Tetragonal BaAg2F12 from first principles

This crystal was derived from SrAu2F12 (P-4m2; itself a constructed crystal) by replacing Sr by Ba, then replacing Au by Ag.

The geometry is from HSE06+D3 (VASP, 520 eV cutoff) under symmetry constraints. Values from r2SCAN+D3(BJ) (VASP) and the machine-learned potential PET-MAD-S 1.6+D3(BJ) follow a separate relaxation.

Computing times, on virtual CPUs of a shared Intel Xeon server
Method | k-points | One run
HSE06+D3 (VASP) | 3×3×3 | 9.6 min on 16 CPUs
r2SCAN+D3(BJ) (VASP) | 4×4×4 | 3.6 min on 4 CPUs
r2SCAN+D4 (VASP) | 4×4×4 | 9.9 min on 2 CPUs
mBEEF (VASP) | 4×4×4 | 9.3 min on 2 CPUs
MN12-SX (VASP) | 3×3×2 | 5.2 min on 16 CPUs
PET-MAD-S 1.6+D3(BJ) | n/a | under 1 s on 1 CPU
One run is the wall time to compute the 15-atom cell from scratch, at fixed geometry with those k-points, plus any analysis of its bands, orbitals and charges, which differs between methods. Semilocal runs correct the energies, forces and stresses of HSE06+D3 (VASP) for a coarse k-mesh, and a single run's time leaves them out.

HSE06+D3 (VASP): In tests on layered crystals, this functional mostly had a layer's own lattice within 1%, but put the layers 2 to 3% too far apart. The HSE06+D3 k-mesh is coarse, which can put its gap about 0.05 eV off.

Property | HSE06+D3 | r2SCAN+D3(BJ) | PET-MAD-S 1.6+D3(BJ)
Band gap (eV) | 3.29 | 1.31 | n/a
Formation energy (eV/atom) | n/a | −1.512 | −1.470
Volume per atom (Å³) | 17.32 | 16.19 | 15.98
Bulk modulus (GPa) | n/a | n/a | 23

Local-orbital vdW-DF-cx in the program SIESTA disagrees on the band gap, giving 0.40 eV. The Bethe-Salpeter method HSE06+BSE in the program VASP has no result, as its attraction between an electron and a hole came out nearly as large as the gap, or larger.

At 0 K, PET-MAD-S 1.6+D3(BJ) finds no imaginary vibration at the zone centre.

The crystal is tetragonal (P-4m2). Its primitive cell in extended XYZ format, in Å:
15
Lattice="6.2002 0 0 0 6.2002 0 0 0 6.7567" pbc="T T T"
F 0 3.1 3.707
F 3.1 0 3.05
F 0 3.1 6.707
F 3.1 0 0.049
F 1.281 1.721 1.792
F 1.721 4.919 4.964
F 4.919 4.479 1.792
F 4.479 1.281 4.964
F 4.919 1.721 1.792
F 4.479 4.919 4.964
F 1.281 4.479 1.792
F 1.721 1.281 4.964
Ba 0 0 0
Ag 0 3.1 1.85
Ag 3.1 0 4.907